Relaxed point defects in Ti6C2N (P42/mnm)

Each is one defect in a periodic cell, named by the atoms that it adds and removes. Nearby atoms may have rearranged, and its site needn't be the most stable one. Unless it was free, the lattice is the bulk crystal's, which may come from another functional.

One Ti vacancy (C16N8Ti47), relaxed in r2SCAN:
71
Lattice="-9.9721 0 0 4.9861 4.9861 9.2886 0 19.9442 18.5771" pbc="T T T"
Ti -6.016 1.004 1.538
Ti -0.958 1.043 1.478
N -2.489 2.497 4.644
Ti -3.969 3.987 4.662
Ti 1.014 3.983 4.657
Ti -3.474 6.498 6.104
Ti -6.466 3.507 6.191
Ti -1.48 3.485 6.178
C -0.008 4.994 6.206
Ti -8.478 6.47 6.168
C -4.954 5.018 6.256
C -7.494 7.47 7.729
C -2.491 7.481 7.692
Ti -5.944 6.029 7.811
Ti -1.03 5.99 7.751
Ti 1.465 6.459 9.289
Ti -1.56 8.412 9.289
Ti -6.556 8.546 9.289
N -4.991 9.922 9.289
N -0.037 9.935 9.289
C 2.478 7.47 10.848
Ti -3.982 8.942 10.826
Ti 0.976 8.95 10.809
Ti -1.022 10.949 10.809
Ti -5.987 10.975 10.807
C -2.491 7.481 10.885
Ti 3.485 8.492 12.399
C -4.978 9.964 12.372
C 0.002 9.974 12.376
Ti -3.502 11.466 12.409
Ti 1.49 11.462 12.404
Ti -1.473 8.499 12.473
Ti -5.99 10.986 13.92
N -7.462 12.482 13.893
N -2.489 12.469 13.933
Ti -8.958 13.955 13.92
Ti -3.969 13.959 13.915
Ti -0.999 10.989 13.951
Ti -6.459 13.485 15.392
Ti -1.501 13.478 15.466
C -4.984 14.96 15.49
C 0.008 14.95 15.494
Ti -3.496 16.448 15.462
Ti -8.488 16.452 15.456
Ti 1.004 13.928 17.039
C -7.488 17.437 17.018
C -2.497 17.447 17.025
Ti -4.01 13.936 17.057
Ti -6.008 15.935 17.057
Ti -1.001 15.961 17.059
Ti -3.522 16.422 18.577
Ti 1.472 16.423 18.577
Ti -6.412 18.374 18.577
Ti -1.503 18.442 18.577
N -5.036 19.939 18.577
N -0.025 19.919 18.577
C -2.497 17.447 20.129
C 2.484 17.437 20.136
Ti -3.983 18.943 20.096
Ti 1.043 18.986 20.055
C 0.032 19.976 21.61
Ti 3.506 18.443 21.688
Ti -1.479 18.465 21.675
C -4.994 19.952 21.66
Ti -3.492 21.428 21.698
Ti 1.512 21.456 21.762
Ti -0.999 20.961 23.203
Ti 3.983 20.959 23.234
N 2.51 22.454 23.261
Ti 1.003 23.929 26.347
Ti -3.943 23.972 26.388

One N vacancy (C16N7Ti48), relaxed in r2SCAN:
71
Lattice="-9.9721 0 0 4.9861 4.9861 9.2886 0 19.9442 18.5771" pbc="T T T"
N -4.986 0 0
Ti -5.979 1.013 1.523
Ti -1.019 1.019 1.539
N -2.493 2.493 4.644
N 2.493 2.493 4.644
Ti -3.975 3.975 4.647
Ti 1.013 3.973 4.644
Ti -6.47 3.502 6.181
Ti -1.49 3.498 6.163
C -4.986 4.986 6.194
C 0 4.986 6.203
Ti -8.482 6.474 6.163
Ti -3.502 6.47 6.181
Ti -6.005 6.005 7.75
C -7.481 7.481 7.72
C -2.49 7.482 7.734
Ti -0.993 5.999 7.765
Ti -3.5 6.472 9.289
Ti 1.508 6.452 9.289
Ti -6.452 8.465 9.289
Ti -1.477 8.495 9.289
N -4.986 9.972 9.289
N 0 9.972 9.289
C -2.49 7.482 10.843
Ti -3.973 8.979 10.812
Ti 1.005 8.967 10.809
Ti -5.999 10.965 10.812
Ti -1.005 10.977 10.809
C 2.491 7.481 10.857
Ti -1.49 8.482 12.412
Ti 3.498 8.482 12.414
C -4.986 9.972 12.374
C 0 9.972 12.373
Ti -3.498 11.462 12.414
Ti 1.49 11.462 12.412
Ti -1.011 10.983 13.935
Ti 3.973 10.985 13.933
N -2.493 12.465 13.933
N 2.493 12.465 13.933
Ti -3.975 13.947 13.93
Ti 1.013 13.945 13.933
Ti -6.476 13.468 15.454
Ti -1.488 13.468 15.452
C -4.986 14.958 15.492
C 0 14.958 15.491
Ti -8.485 16.448 15.452
Ti -3.496 16.448 15.454
C -7.477 17.449 17.008
C -2.496 17.448 17.023
Ti -3.981 13.953 17.056
Ti 1.013 13.965 17.054
Ti -5.991 15.963 17.056
Ti -1.013 15.951 17.054
Ti -3.509 16.435 18.577
Ti 1.466 16.466 18.577
Ti -6.494 18.478 18.577
Ti -1.486 18.458 18.577
C -2.496 17.448 20.131
C 2.495 17.449 20.146
Ti -3.993 18.931 20.1
Ti 1.019 18.925 20.116
Ti -1.484 18.461 21.684
Ti 3.496 18.457 21.702
C -4.986 19.944 21.663
C 0 19.944 21.672
Ti -3.496 21.432 21.702
Ti 1.484 21.428 21.684
Ti -1.011 20.955 23.219
Ti 3.973 20.957 23.221
Ti -3.967 23.911 26.327
Ti 0.993 23.917 26.342
